Relaxed crystal structures

Sc3BiN (Pm-3m), relaxed in PBEsol:
{"group": "Pm-3m", "cell": {"a": 4.448}, "sites": [["Sc", "3c", 0, 0.5, 0.5], ["Bi", "1a", 0, 0, 0], ["N", "1b", 0.5, 0.5, 0.5]]}
